Relaxed point defects in V (Im-3m)

Each is one defect in a periodic cell, named by the atoms that it adds and removes. Nearby atoms may have rearranged, and its site needn't be the most stable one. Unless it was free, the lattice is the bulk crystal's, which may come from another functional.

One V vacancy (V63, net moment 1.6 μB), relaxed in r2SCAN:
63
Lattice="5.9646 5.9646 -5.9646 5.9646 5.9646 5.9646 5.9646 -5.9646 5.9646" pbc="T T T"
V 4.562 4.562 -4.562
V 2.97 2.97 -2.97
V 5.939 2.989 -2.989
V 5.965 5.965 -2.876
V 4.448 1.494 -1.494
V 7.457 1.507 -1.507
V 4.458 4.458 -1.492
V 7.458 4.471 -1.516
V 7.471 7.471 -1.492
V 1.41 1.41 -1.41
V 3.088 0 0
V 5.965 0 0
V 8.841 0 0
V 2.976 2.976 0.025
V 5.965 2.982 0
V 8.953 2.976 -0.025
V 5.965 5.965 0
V 8.947 5.965 0
V 8.953 8.953 0.025
V 1.41 -1.41 1.41
V 1.402 1.402 1.402
V 10.519 1.41 1.41
V 4.448 -1.494 1.494
V 7.457 -1.507 1.507
V 4.472 1.507 1.507
V 7.481 1.494 1.494
V 10.436 4.448 1.494
V 4.471 4.471 1.516
V 7.471 4.458 1.492
V 7.458 7.458 1.516
V 10.422 7.457 1.507
V 5.965 5.965 2.876
V 2.97 -2.97 2.97
V 5.939 -2.989 2.989
V 2.976 0.025 2.976
V 5.965 0 2.982
V 8.953 -0.025 2.976
V 2.994 2.994 2.994
V 5.99 2.989 2.989
V 8.959 2.97 2.97
V 11.954 2.976 2.976
V 8.94 5.939 2.989
V 11.929 5.965 2.982
V 10.436 1.494 4.448
V 4.458 -1.492 4.458
V 7.458 -1.516 4.471
V 4.471 1.516 4.471
V 7.471 1.492 4.458
V 10.437 4.458 4.458
V 13.445 4.471 4.471
V 4.562 -4.562 4.562
V 4.554 4.554 4.554
V 7.367 4.562 4.562
V 8.94 2.989 5.939
V 5.965 -2.876 5.965
V 5.965 0 5.965
V 8.947 0 5.965
V 5.965 2.876 5.965
V 11.929 2.982 5.965
V 7.471 -1.492 7.471
V 7.458 1.516 7.458
V 10.422 1.507 7.457
V 8.953 0.025 8.953
